Relaxed point defects in GeNb2Te4 (P21/c)

Each is one defect in a periodic cell, named by the atoms that it adds and removes. Nearby atoms may have rearranged, and its site needn't be the most stable one. Unless it was free, the lattice is the bulk crystal's, which may come from another functional.

One Ge vacancy (Ge7Nb16Te32, charge -4), relaxed in r2SCAN+rVV10:
55
Lattice="5.624 -7.942 6.261 5.624 7.942 6.261 -3.8132 0 12.407" pbc="T T T"
Te 1.19 0.813 2.154
Te 0.471 -0.884 4.987
Nb 5.415 -5.215 6.94
Nb 5.423 2.68 6.921
Te 3.396 -3.028 7.045
Te 3.435 4.873 6.998
Te 3.254 0.923 7.482
Te 7.035 4.867 8.101
Te 7.037 -3.025 8.158
Te -0.635 0.879 8.545
Te 6.897 0.91 8.605
Nb 4.877 -1.26 8.704
Nb 4.863 6.64 8.765
Ge 4.677 -4.001 9.348
Ge 4.679 3.973 9.356
Nb 4.467 -6.679 9.99
Nb 4.462 1.261 10.036
Te 2.441 -0.925 10.137
Te 2.292 -4.905 10.569
Te 2.307 3.059 10.585
Te 6.085 -0.93 11.258
Te -1.624 -0.808 11.296
Te 5.95 -4.913 11.684
Te 5.938 3.055 11.696
Nb 3.921 -2.725 11.792
Nb 3.918 5.259 11.809
Ge 3.717 -0.003 12.46
Ge 3.716 7.94 12.461
Nb 3.517 -5.264 13.113
Nb 3.515 2.72 13.132
Te 1.497 -3.061 13.227
Te 1.485 4.907 13.238
Te 9.058 0.801 13.624
Te 1.351 0.925 13.663
Te 5.128 -3.065 14.34
Te 5.142 4.902 14.354
Te 4.994 0.917 14.784
Nb 2.973 -1.266 14.886
Nb 2.965 6.674 14.932
Ge 2.755 -3.978 15.567
Ge 2.757 3.996 15.575
Nb 2.571 -6.645 16.157
Nb 2.558 1.255 16.218
Te 0.538 -0.915 16.316
Te 8.068 -0.884 16.378
Te 0.398 -4.874 16.821
Te 0.397 3.019 16.764
Te 4.179 -0.93 17.439
Te 3.997 -4.88 17.924
Te 4.037 3.023 17.878
Nb 2.01 -2.686 18.001
Nb 2.017 5.21 17.983
Ge 1.81 -0.003 18.664
Te 6.963 0.882 19.935
Te 6.242 -0.816 22.768

One Ge vacancy (Ge7Nb16Te32, charge -3, atomic moments summing to 0.8 μB), relaxed in r2SCAN+rVV10:
55
Lattice="5.624 -7.942 6.261 5.624 7.942 6.261 -3.8132 0 12.407" pbc="T T T"
Te 1.211 0.845 2.223
Te 0.462 -0.891 4.996
Nb 5.424 2.7 6.915
Nb 5.404 -5.231 6.972
Te 3.398 -3.033 7.044
Te 3.445 4.921 6.987
Te 3.255 0.929 7.474
Te 7.034 4.916 8.088
Te 7.038 -3.031 8.153
Te -0.635 0.883 8.534
Te 6.897 0.919 8.597
Nb 4.879 -1.257 8.698
Nb 4.867 6.676 8.749
Ge 4.68 3.987 9.344
Ge 4.674 -3.989 9.361
Nb 4.462 -6.669 10.014
Nb 4.463 1.266 10.023
Te 2.444 -0.917 10.134
Te 2.289 -4.894 10.582
Te 2.308 3.055 10.575
Te 6.083 -0.922 11.255
Te -1.569 -0.837 11.253
Te 5.947 -4.901 11.699
Te 5.937 3.056 11.682
Nb 3.917 -2.717 11.802
Nb 3.917 5.248 11.8
Ge 3.717 -0.003 12.461
Ge 3.717 7.939 12.461
Nb 3.516 -5.254 13.122
Nb 3.516 2.711 13.121
Te 1.497 -3.062 13.239
Te 1.488 4.896 13.225
Te 9.002 0.834 13.669
Te 1.351 0.915 13.666
Te 5.126 -3.062 14.347
Te 5.145 4.889 14.338
Te 4.989 0.91 14.788
Nb 2.971 -1.272 14.899
Nb 2.972 6.664 14.909
Ge 2.754 -3.992 15.578
Ge 2.761 3.984 15.562
Nb 2.566 -6.681 16.173
Nb 2.555 1.252 16.224
Te 0.536 -0.926 16.325
Te 8.068 -0.888 16.388
Te 0.399 -4.92 16.834
Te 0.396 3.026 16.768
Te 4.178 -0.933 17.45
Te 3.989 -4.926 17.935
Te 4.036 3.028 17.879
Nb 2.01 -2.705 18.008
Nb 2.03 5.227 17.95
Ge 1.809 -0.002 18.664
Te 6.972 0.885 19.926
Te 6.223 -0.851 22.699

One Nb vacancy (Ge8Nb15Te32, charge -1), relaxed in r2SCAN+rVV10:
55
Lattice="5.624 -7.942 6.261 5.624 7.942 6.261 -3.8132 0 12.407" pbc="T T T"
Te 1.303 0.856 2.27
Te 0.494 -0.98 5.049
Ge 5.618 -7.927 6.253
Ge 5.615 0.013 6.271
Nb 5.446 -5.283 6.933
Nb 5.407 2.738 6.928
Te 3.44 -3.064 7.045
Te 3.436 4.958 7.06
Te 3.255 0.931 7.468
Te 7.024 -3.051 8.132
Te 6.99 4.959 8.139
Te -0.632 0.9 8.545
Te 6.881 0.944 8.593
Nb 4.881 -1.279 8.71
Nb 4.852 6.812 8.805
Ge 4.678 -4.106 9.402
Ge 4.665 4.018 9.376
Nb 4.453 1.273 10.009
Te 2.463 -0.926 10.132
Te 2.39 -4.841 10.566
Te 2.301 3.036 10.58
Te -1.435 -0.934 11.158
Te 6.063 -0.918 11.243
Te 5.908 -4.817 11.658
Te 5.92 3.032 11.692
Nb 3.917 -2.709 11.827
Nb 3.922 5.249 11.773
Ge 3.761 -7.859 12.317
Ge 3.708 0.002 12.471
Nb 3.522 -5.27 13.141
Nb 3.5 2.706 13.12
Te 1.496 -3.077 13.249
Te 1.491 4.9 13.229
Te 8.896 0.844 13.62
Te 1.34 0.913 13.67
Te 5.124 4.893 14.336
Te 5.124 -3.065 14.367
Te 4.973 0.932 14.796
Nb 2.961 -1.273 14.923
Nb 2.974 6.688 14.88
Ge 2.758 -3.981 15.564
Ge 2.758 3.989 15.557
Nb 2.561 -6.681 16.216
Nb 2.542 1.279 16.221
Te 0.54 -0.905 16.345
Te 8.024 -0.961 16.415
Te 0.408 -4.901 16.802
Te 0.38 3.07 16.799
Te 4.16 -0.896 17.455
Te 4.025 -4.89 17.884
Te 4.018 3.067 17.905
Nb 2.01 -2.699 18.031
Nb 2.011 5.266 17.985
Te 6.973 0.904 19.939
Te 6.168 -0.919 22.558

One Nb vacancy (Ge8Nb15Te32, charge -3), relaxed in r2SCAN+rVV10:
55
Lattice="5.624 -7.942 6.261 5.624 7.942 6.261 -3.8132 0 12.407" pbc="T T T"
Te 1.261 0.877 2.286
Te 0.487 -0.988 5.073
Ge 5.612 -7.889 6.278
Ge 5.609 0.014 6.268
Nb 5.413 -5.199 6.917
Nb 5.417 2.742 6.94
Te 3.394 -3.019 7.009
Te 3.435 4.968 7.069
Te 3.252 0.946 7.474
Te 7.041 -3.012 8.122
Te 7 4.964 8.148
Te -0.636 0.911 8.56
Te 6.885 0.928 8.595
Nb 4.877 -1.28 8.671
Nb 4.859 6.811 8.83
Ge 4.661 -4.195 9.345
Ge 4.667 4.01 9.384
Nb 4.457 1.243 10.024
Te 2.45 -0.937 10.124
Te 2.365 -4.865 10.554
Te 2.306 3.023 10.581
Te -1.437 -0.921 11.175
Te 6.075 -0.945 11.236
Te 5.91 -4.842 11.626
Te 5.937 3.013 11.691
Nb 3.913 -2.717 11.813
Nb 3.932 5.222 11.79
Ge 3.771 -7.871 12.332
Ge 3.715 -0.02 12.457
Nb 3.52 -5.273 13.123
Nb 3.519 2.689 13.121
Te 1.502 -3.07 13.232
Te 1.504 4.884 13.239
Te 8.902 0.854 13.646
Te 1.344 0.924 13.672
Te 5.13 -3.062 14.34
Te 5.132 4.872 14.352
Te 4.981 0.921 14.803
Nb 2.965 -1.258 14.906
Nb 2.983 6.686 14.897
Ge 2.768 -3.977 15.552
Ge 2.761 3.987 15.566
Nb 2.558 -6.674 16.228
Nb 2.544 1.281 16.23
Te 0.531 -0.893 16.324
Te 8.034 -0.975 16.442
Te 0.396 -4.885 16.783
Te 0.383 3.082 16.81
Te 4.163 -0.895 17.453
Te 4.019 -4.876 17.896
Te 4.025 3.069 17.908
Nb 2.003 -2.684 17.991
Nb 2.016 5.276 18.002
Te 6.974 0.901 19.953
Te 6.175 -0.918 22.57

One Nb vacancy (Ge8Nb15Te32, charge -2, atomic moments summing to 0.8 μB), relaxed in r2SCAN+rVV10:
55
Lattice="5.624 -7.942 6.261 5.624 7.942 6.261 -3.8132 0 12.407" pbc="T T T"
Te 1.284 0.865 2.272
Te 0.49 -0.989 5.063
Ge 5.613 -7.907 6.264
Ge 5.61 0.016 6.269
Nb 5.427 -5.241 6.922
Nb 5.411 2.742 6.935
Te 3.422 -3.039 7.026
Te 3.434 4.966 7.066
Te 3.252 0.941 7.471
Te 7.027 -3.028 8.126
Te 6.994 4.96 8.146
Te -0.632 0.905 8.554
Te 6.882 0.939 8.593
Nb 4.877 -1.277 8.689
Nb 4.856 6.813 8.821
Ge 4.674 -4.153 9.367
Ge 4.663 4.015 9.381
Nb 4.454 1.258 10.016
Te 2.456 -0.932 10.13
Te 2.384 -4.857 10.56
Te 2.301 3.028 10.582
Te -1.435 -0.926 11.169
Te 6.07 -0.932 11.238
Te 5.908 -4.831 11.639
Te 5.928 3.02 11.692
Nb 3.916 -2.714 11.822
Nb 3.927 5.231 11.786
Ge 3.769 -7.869 12.322
Ge 3.713 -0.011 12.464
Nb 3.523 -5.273 13.132
Nb 3.509 2.696 13.12
Te 1.501 -3.076 13.24
Te 1.496 4.894 13.236
Te 8.897 0.85 13.636
Te 1.342 0.917 13.669
Te 5.126 4.879 14.347
Te 5.129 -3.063 14.355
Te 4.977 0.927 14.801
Nb 2.963 -1.265 14.914
Nb 2.98 6.687 14.891
Ge 2.765 -3.978 15.558
Ge 2.757 3.988 15.562
Nb 2.561 -6.679 16.22
Nb 2.542 1.281 16.225
Te 0.536 -0.898 16.333
Te 8.031 -0.971 16.431
Te 0.404 -4.892 16.789
Te 0.379 3.077 16.805
Te 4.161 -0.893 17.454
Te 4.023 -4.883 17.888
Te 4.021 3.07 17.906
Nb 2.006 -2.688 18.013
Nb 2.013 5.272 17.993
Te 6.975 0.902 19.945
Te 6.17 -0.919 22.561

One interstitial Ge atom (Ge9Nb16Te32, charge +4), relaxed in r2SCAN+rVV10:
57
Lattice="5.624 -7.942 6.261 5.624 7.942 6.261 -3.8132 0 12.407" pbc="T T T"
Te 1.364 0.882 2.549
Te 0.481 -0.931 5.088
Ge 5.623 -0.001 6.261
Nb 5.42 2.696 6.903
Nb 5.421 -5.164 6.989
Te 3.405 -3.018 7.036
Te 3.347 4.813 7.103
Te 3.269 0.911 7.485
Te 7.066 -3.057 8.149
Te 7.041 4.884 8.138
Te -0.618 0.918 8.52
Te 6.886 0.934 8.593
Nb 4.902 -1.265 8.727
Nb 4.887 6.624 8.833
Ge 4.697 -3.947 9.402
Ge 4.704 3.934 9.418
Nb 4.469 1.268 10.032
Nb 4.451 -6.699 10.056
Te 2.471 -0.924 10.124
Te 2.3 -4.901 10.58
Te 2.303 3.053 10.584
Te -1.299 -1.182 11.14
Te 6.088 -0.91 11.277
Te 5.948 -4.909 11.704
Te 5.94 3.048 11.722
Nb 3.927 -2.712 11.799
Nb 3.91 5.244 11.811
Ge -2.649 0.589 12.411
Ge 10.135 -0.561 12.52
Ge 3.714 -0.002 12.464
Nb 3.517 -5.249 13.117
Nb 3.501 2.708 13.129
Te 1.487 -3.05 13.206
Te 1.481 4.905 13.226
Te 1.341 0.907 13.651
Te 8.733 1.17 13.785
Te 5.125 -3.057 14.344
Te 5.128 4.898 14.346
Te 4.96 0.919 14.802
Nb 2.959 -1.271 14.897
Nb 2.976 6.695 14.873
Ge 2.721 -3.938 15.506
Ge 2.732 3.944 15.528
Nb 2.543 -6.627 16.095
Nb 2.529 1.261 16.201
Te 0.542 -0.936 16.337
Te 8.045 -0.925 16.407
Te 0.39 -4.889 16.793
Te 0.365 3.052 16.78
Te 4.163 -0.914 17.443
Te 4.091 -4.809 17.82
Te 4.026 3.013 17.892
Nb 2.01 5.16 17.943
Nb 2.01 -2.699 18.026
Ge 9.336 -0.002 18.724
Te 6.946 0.927 19.843
Te 6.069 -0.887 22.392

One interstitial Ge atom (Ge9Nb16Te32, charge -2), loosely relaxed in r2SCAN+rVV10:
57
Lattice="5.624 -7.942 6.261 5.624 7.942 6.261 -3.8132 0 12.407" pbc="T T T"
Te 1.267 0.866 2.345
Te 0.471 -0.966 4.962
Nb 5.471 2.672 6.896
Nb 5.436 -5.245 6.98
Te 3.422 4.836 7.011
Te 3.413 -3.046 7.072
Te 3.299 0.887 7.468
Te 7.088 4.849 8.119
Te 7.084 -3.098 8.186
Te -0.749 0.915 8.503
Te 6.931 0.863 8.58
Nb 4.922 -1.302 8.722
Nb 4.917 6.618 8.692
Ge 4.696 -4.019 9.396
Ge 4.735 3.938 9.353
Nb 4.459 -6.745 10.037
Nb 4.529 1.235 10.009
Te 2.5 -0.908 10.132
Te 2.287 -4.901 10.551
Te 2.367 2.999 10.567
Te -1.467 -0.921 11.184
Te 6.152 -0.965 11.263
Te 5.93 -4.938 11.699
Te 6.029 3.001 11.665
Nb 3.955 -2.715 11.801
Nb 3.985 5.174 11.8
Ge 3.818 -0.039 12.468
Ge 11.222 -0.022 12.501
Nb 3.36 -5.245 13.124
Nb 3.621 2.621 13.102
Te 1.539 -2.883 13.164
Te 1.555 4.69 13.234
Te 1.414 0.897 13.664
Te 8.891 0.889 13.756
Te 5.144 -3.122 14.343
Te 5.218 4.81 14.326
Te 5.073 0.858 14.815
Nb 3.011 -1.271 14.9
Nb 3.012 6.558 14.891
Ge 2.806 -3.942 15.603
Ge 2.855 3.93 15.585
Nb 2.481 -6.628 16.192
Nb 2.605 1.258 16.206
Te 0.583 -0.914 16.344
Te 8.092 -1.021 16.384
Te 0.428 3.034 16.766
Te 0.375 -4.806 16.937
Te 4.194 -0.942 17.448
Te 4.028 -4.921 17.909
Te 4.077 3.052 17.873
Nb 2.019 5.226 17.985
Nb 2.034 -2.705 18.067
Ge 1.842 -0.019 18.669
Ge 9.232 -0.03 18.744
Ge 6.765 -0.38 19.211
Te 6.377 1.922 20.221
Te 6.221 -0.913 22.482

One interstitial Ge atom (Ge9Nb16Te32, charge +3, atomic moments summing to 0.8 μB), loosely relaxed in r2SCAN+rVV10:
57
Lattice="5.624 -7.942 6.261 5.624 7.942 6.261 -3.8132 0 12.407" pbc="T T T"
Te 1.366 0.885 2.546
Te 0.479 -0.935 5.077
Ge 5.62 -0.002 6.262
Nb 5.421 2.687 6.905
Nb 5.419 -5.16 6.964
Te 3.399 -3.011 7.047
Te 3.361 4.811 7.096
Te 3.26 0.91 7.484
Te 7.05 4.865 8.137
Te 7.065 -3.051 8.155
Te -0.639 0.912 8.54
Te 6.891 0.923 8.595
Nb 4.899 -1.262 8.719
Nb 4.901 6.608 8.821
Ge 4.702 -3.955 9.394
Ge 4.699 3.933 9.418
Nb 4.457 -6.691 10.045
Nb 4.469 1.263 10.034
Te 2.468 -0.919 10.127
Te 2.301 -4.893 10.576
Te 2.302 3.051 10.58
Te -1.282 -1.215 11.147
Te 6.092 -0.914 11.278
Te 5.952 -4.905 11.709
Te 5.937 3.048 11.721
Nb 3.927 -2.709 11.803
Nb 3.906 5.248 11.815
Ge -2.615 0.557 12.417
Ge 10.187 -0.489 12.508
Ge 3.713 -0.002 12.463
Nb 3.518 -5.253 13.112
Nb 3.497 2.705 13.125
Te 1.485 -3.052 13.205
Te 1.473 4.903 13.221
Te 1.335 0.91 13.651
Te 8.727 1.179 13.774
Te 5.122 -3.057 14.348
Te 5.123 4.885 14.349
Te 4.958 0.914 14.799
Nb 2.956 -1.268 14.892
Nb 2.967 6.686 14.887
Ge 2.717 -3.936 15.502
Ge 2.721 3.949 15.535
Nb 2.522 -6.607 16.103
Nb 2.528 1.257 16.211
Te 0.536 -0.929 16.335
Te 8.062 -0.917 16.392
Te 0.375 -4.869 16.797
Te 0.362 3.043 16.779
Te 4.166 -0.916 17.443
Te 4.081 -4.796 17.821
Te 4.029 3.002 17.885
Nb 2.004 -2.692 18.027
Nb 2.01 5.156 17.966
Ge 9.337 -0.002 18.726
Te 6.948 0.929 19.852
Te 6.064 -0.891 22.406

One interstitial Ge atom (Ge9Nb16Te32, charge -1, atomic moments summing to 0.7 μB), relaxed in r2SCAN+rVV10:
57
Lattice="5.624 -7.942 6.261 5.624 7.942 6.261 -3.8132 0 12.407" pbc="T T T"
Te 1.257 0.868 2.343
Te 0.454 -0.936 4.986
Nb 5.463 2.678 6.9
Nb 5.43 -5.253 6.966
Te 3.42 4.845 7.018
Te 3.414 -3.047 7.066
Te 3.296 0.889 7.464
Te 7.077 4.865 8.121
Te 7.077 -3.098 8.171
Te -0.727 0.929 8.521
Te 6.926 0.874 8.575
Nb 4.926 -1.298 8.709
Nb 4.902 6.626 8.704
Ge 4.689 -4.012 9.387
Ge 4.729 3.936 9.353
Nb 4.44 -6.732 10.035
Nb 4.526 1.228 10.011
Te 2.503 -0.915 10.127
Te 2.286 -4.891 10.555
Te 2.368 2.984 10.565
Te -1.465 -0.916 11.189
Te 6.155 -0.962 11.253
Te 5.918 -4.944 11.699
Te 6.027 2.993 11.66
Nb 3.96 -2.714 11.802
Nb 3.988 5.161 11.803
Ge 3.815 -0.04 12.465
Ge 11.221 -0.019 12.506
Ge 3.666 7.903 12.517
Nb 3.388 -5.228 13.129
Nb 3.623 2.621 13.105
Te 1.543 -2.882 13.166
Te 1.568 4.68 13.23
Te 1.415 0.894 13.666
Te 8.88 0.88 13.754
Te 5.153 -3.107 14.345
Te 5.221 4.812 14.324
Te 5.067 0.864 14.819
Nb 3.014 -1.268 14.895
Nb 3.03 6.562 14.893
Ge 2.808 -3.941 15.599
Ge 2.849 3.927 15.585
Nb 2.485 -6.639 16.183
Nb 2.602 1.252 16.214
Te 0.58 -0.921 16.339
Te 8.079 -1.01 16.415
Te 0.431 3.033 16.767
Te 0.373 -4.825 16.917
Te 4.187 -0.954 17.443
Te 4.021 -4.935 17.904
Te 4.068 3.054 17.878
Nb 2.017 5.232 17.991
Nb 2.03 -2.71 18.055
Ge 1.836 -0.017 18.665
Ge 6.776 -0.405 19.232
Te 6.391 1.915 20.186
Te 6.223 -0.917 22.479

One interstitial Nb atom (Ge8Nb17Te32, charge +1, atomic moments summing to 1.7 μB), loosely relaxed in r2SCAN+rVV10:
57
Lattice="5.624 -7.942 6.261 5.624 7.942 6.261 -3.8132 0 12.407" pbc="T T T"
Te 1.292 0.903 2.365
Te 0.437 -0.923 5.003
Ge 5.547 0.006 6.227
Nb 5.454 -5.23 6.929
Nb 5.437 2.695 6.902
Te 3.416 -3.044 7.038
Te 3.402 4.87 7.05
Te 3.269 0.897 7.476
Te 7.046 4.884 8.129
Te 7.06 -3.131 8.261
Te -0.68 0.883 8.521
Te 6.96 0.884 8.531
Nb 4.905 -1.291 8.726
Nb 4.874 6.668 8.708
Ge 4.584 -3.986 9.391
Ge 4.699 3.957 9.357
Nb 4.449 -6.679 10.019
Nb 4.497 1.24 10.021
Te 2.474 -0.912 10.127
Te 2.314 2.997 10.531
Te 2.275 -4.874 10.564
Te -1.459 -0.948 11.138
Te 6.109 -0.914 11.277
Te 5.936 -4.907 11.689
Te 5.939 3.053 11.705
Nb 3.93 -2.694 11.829
Nb 3.894 5.241 11.758
Ge -3.709 0.012 12.492
Ge 3.738 -0.002 12.464
Nb 3.518 -5.235 13.096
Nb 3.487 2.68 13.098
Te 1.458 4.853 13.139
Te 1.506 -3.038 13.236
Te 1.342 0.879 13.656
Te 8.908 0.931 13.709
Te 5.155 -3.071 14.35
Te 5.04 4.917 14.316
Te 4.988 0.94 14.776
Nb 2.988 -1.281 14.899
Nb 2.845 6.696 14.865
Ge 2.79 -3.966 15.58
Ge 2.706 3.983 15.57
Nb 2.545 1.285 16.211
Nb 2.55 -6.661 16.255
Te 0.554 -0.93 16.323
Te 8.053 -0.911 16.346
Te 0.413 -4.852 16.819
Te 0.358 3.033 16.799
Te 4.192 -0.871 17.433
Te 4.06 -4.889 17.894
Te 4.026 3.081 17.856
Nb 2.047 -2.687 18.048
Nb 1.984 5.233 18.007
Ge 9.323 -0.004 18.69
Te 6.942 1.052 19.981
Nb 5.197 -1.123 20.052
Te 6.092 -0.818 22.723

One interstitial Nb atom (Ge8Nb17Te32, charge +3, atomic moments summing to 1.7 μB), loosely relaxed in r2SCAN+rVV10:
57
Lattice="5.624 -7.942 6.261 5.624 7.942 6.261 -3.8132 0 12.407" pbc="T T T"
Te 1.287 0.904 2.421
Te 0.414 -0.983 5.034
Ge 5.548 0 6.225
Nb 5.356 2.683 6.917
Nb 5.508 -5.226 6.959
Te 3.417 -3.089 7.041
Te 3.36 4.932 7.058
Te 3.196 0.887 7.454
Te 7.029 -2.946 8.093
Te 7.01 4.845 8.13
Te -0.65 0.883 8.507
Te 6.849 0.928 8.566
Nb 4.857 -1.264 8.707
Nb 4.878 6.654 8.716
Ge 4.628 3.962 9.349
Ge 4.649 -3.979 9.39
Nb 4.411 1.264 9.988
Nb 4.474 -6.679 10.058
Te 2.429 -0.947 10.119
Te 2.244 3.057 10.52
Te 2.305 -4.897 10.555
Te -1.465 -0.953 11.168
Te 6.083 -0.895 11.268
Te 5.934 -4.886 11.725
Te 5.872 3.047 11.677
Nb 3.906 -2.711 11.805
Nb 3.842 5.214 11.781
Ge -3.802 -0.001 12.395
Ge 3.784 -0.019 12.41
Nb 3.509 -5.25 13.11
Nb 3.432 2.685 13.071
Te 1.446 -3.078 13.187
Te 1.392 4.912 13.258
Te 1.296 0.837 13.533
Te 8.941 0.944 13.759
Nb -0.591 2.849 14.176
Te 5.071 4.853 14.322
Te 5.083 -3.033 14.356
Te 4.903 0.936 14.777
Nb 2.895 -1.267 14.877
Nb 2.922 6.673 14.905
Ge 2.657 -3.952 15.462
Ge 2.779 3.984 15.569
Nb 2.572 -6.674 16.22
Nb 2.437 1.287 16.159
Te 0.469 -0.944 16.317
Te 8.05 -0.904 16.368
Te 0.404 -4.912 16.83
Te 0.314 3.117 16.823
Te 4.108 -0.865 17.401
Te 4.052 -4.826 17.79
Te 3.954 3.022 17.872
Nb 1.995 -2.696 17.978
Nb 1.963 5.247 18.006
Ge 9.3 -0.017 18.722
Te 6.954 0.924 19.932
Te 6.142 -0.855 22.626

One interstitial Nb atom (Ge8Nb17Te32, charge +5), loosely relaxed in r2SCAN+rVV10:
57
Lattice="5.624 -7.942 6.261 5.624 7.942 6.261 -3.8132 0 12.407" pbc="T T T"
Ge 0.006 -0.004 0.023
Te 1.23 0.974 2.357
Te 0.495 -0.895 4.98
Ge -1.88 -0.015 6.188
Ge 5.467 0.03 6.266
Nb 5.394 -5.238 6.923
Nb 5.424 2.721 6.928
Te 3.352 -3.05 6.985
Te 3.425 4.891 7.027
Te 3.209 0.936 7.454
Te 7.061 4.905 8.169
Te 6.891 -3.089 8.377
Te -0.613 0.928 8.491
Te 6.857 0.874 8.571
Nb 4.796 -1.262 8.713
Nb 4.885 6.66 8.719
Ge 4.702 3.967 9.342
Ge 4.37 -4.006 9.357
Nb 4.411 -6.683 10.007
Nb 4.449 1.278 9.998
Te 2.376 -0.884 10.144
Te 2.183 -4.944 10.578
Te 2.332 3.066 10.571
Te -1.407 -0.893 11.229
Te 6.025 -0.923 11.256
Te 5.88 -4.86 11.626
Te 5.996 3.021 11.654
Nb 3.85 -2.701 11.79
Nb 4.029 5.221 11.764
Ge 3.693 -0.002 12.429
Nb 3.499 -5.248 13.085
Nb 3.607 2.674 13.102
Te 1.436 -3.051 13.249
Te 1.761 4.805 13.321
Te 8.875 0.894 13.71
Te 1.379 0.976 13.669
Te 5.096 -3.067 14.302
Te 5.229 4.903 14.333
Te 5.035 0.901 14.743
Nb 2.953 -1.254 14.843
Nb 3.046 6.689 14.957
Ge 2.692 -3.947 15.484
Ge 2.971 3.958 15.693
Nb 2.596 -6.648 16.22
Nb 2.57 1.3 16.216
Te 0.533 -0.9 16.291
Te 8.089 -0.973 16.394
Te 0.389 -4.909 16.785
Te 0.444 3.102 16.772
Te 4.153 -0.753 17.35
Te 4.082 -5.036 17.902
Nb 2.019 -2.706 17.985
Te 4.072 3.016 17.973
Nb 2.057 5.254 18.028
Nb 4.84 -2.733 18.897
Te 7.001 0.876 19.942
Te 6.208 -0.913 22.615

One interstitial Nb atom (Ge8Nb17Te32, charge -1), loosely relaxed in r2SCAN+rVV10:
57
Lattice="5.624 -7.942 6.261 5.624 7.942 6.261 -3.8132 0 12.407" pbc="T T T"
Te 1.384 0.984 2.787
Te 0.412 -0.981 5.09
Ge 5.557 0.011 6.247
Ge 5.592 7.825 6.303
Nb 5.386 2.679 6.912
Nb 5.628 -5.227 6.998
Te 3.37 -3.032 7.046
Te 3.414 4.919 7.045
Te 3.195 0.918 7.437
Te 7.06 -2.967 8.184
Te 7.043 4.826 8.192
Te -0.603 0.916 8.479
Te 6.845 0.9 8.601
Nb 4.826 -1.253 8.692
Nb 4.909 6.663 8.781
Ge 4.65 -3.948 9.371
Ge 4.637 3.967 9.355
Nb 4.393 1.281 9.984
Nb 4.442 -6.664 10.088
Te 2.382 -0.896 10.092
Te 2.237 3.098 10.523
Te 2.263 -4.878 10.56
Te -1.21 -1.262 11.072
Te 6.002 -0.865 11.28
Te 5.888 -4.826 11.739
Te 5.851 3.031 11.697
Nb 3.837 -2.684 11.792
Nb 3.842 5.244 11.794
Ge 3.631 0.012 12.418
Nb -1.637 1.031 12.615
Nb 3.469 -5.224 13.125
Nb 3.395 2.704 13.081
Te 1.41 -3.057 13.197
Te 1.437 4.938 13.257
Te 1.182 0.953 13.631
Te 9.032 0.947 13.738
Te 5.077 -2.983 14.309
Te 5.081 4.84 14.307
Te 4.88 0.919 14.754
Nb 2.872 -1.255 14.87
Nb 2.991 6.702 14.896
Ge 2.712 -3.933 15.503
Ge 2.713 3.976 15.557
Nb 2.722 -6.598 16.244
Nb 2.453 1.279 16.201
Te 0.484 -0.948 16.347
Te 8.049 -0.888 16.357
Te 0.333 3.102 16.805
Te 0.504 -4.896 16.87
Te 4.118 -0.842 17.413
Te 4.301 -4.516 17.698
Te 3.992 2.976 17.891
Nb 2.061 5.192 18.025
Nb 2.01 -2.665 18.066
Ge 9.28 0.014 18.729
Te 6.945 0.924 19.959
Te 6.252 -0.857 22.68

One interstitial Nb atom (Ge8Nb17Te32, charge +2, atomic moments summing to 2.5 μB), loosely relaxed in r2SCAN+rVV10:
57
Lattice="5.624 -7.942 6.261 5.624 7.942 6.261 -3.8132 0 12.407" pbc="T T T"
Te 1.283 0.888 2.413
Te 0.411 -0.972 5.035
Ge 5.559 0.006 6.232
Nb 5.375 2.688 6.925
Nb 5.513 -5.22 6.955
Te 3.419 -3.081 7.041
Te 3.37 4.923 7.052
Te 3.206 0.897 7.457
Te 7.027 -2.94 8.087
Te 7.02 4.85 8.139
Te -0.662 0.885 8.507
Te 6.857 0.928 8.578
Nb 4.859 -1.261 8.712
Nb 4.879 6.655 8.716
Ge 4.656 -3.979 9.386
Ge 4.634 3.965 9.351
Nb 4.415 1.267 9.994
Nb 4.466 -6.677 10.054
Te 2.427 -0.945 10.114
Te 2.244 3.06 10.52
Te 2.299 -4.897 10.554
Te -1.459 -0.951 11.17
Te 6.082 -0.898 11.271
Te 5.926 -4.887 11.727
Te 5.878 3.048 11.682
Nb 3.9 -2.711 11.803
Nb 3.848 5.212 11.779
Ge -3.795 0.008 12.388
Ge 3.777 -0.022 12.411
Nb 3.497 -5.251 13.106
Nb 3.435 2.686 13.074
Te 1.442 -3.072 13.191
Te 1.391 4.91 13.25
Te 1.306 0.841 13.541
Te 8.944 0.945 13.754
Nb -0.621 2.837 14.153
Te 5.066 4.85 14.326
Te 5.075 -3.043 14.358
Te 4.907 0.932 14.774
Nb 2.897 -1.264 14.887
Nb 2.921 6.667 14.907
Ge 2.644 -3.954 15.472
Ge 2.756 3.981 15.572
Nb 2.556 -6.68 16.213
Nb 2.449 1.283 16.167
Te 0.472 -0.928 16.322
Te 8.047 -0.909 16.364
Te 0.389 -4.915 16.834
Te 0.302 3.109 16.833
Te 4.115 -0.87 17.408
Te 4.084 -4.809 17.759
Te 3.965 3.025 17.87
Nb 1.991 -2.691 17.971
Nb 1.98 5.247 18.007
Ge 9.291 -0.018 18.72
Te 6.945 0.917 19.936
Te 6.137 -0.883 22.625
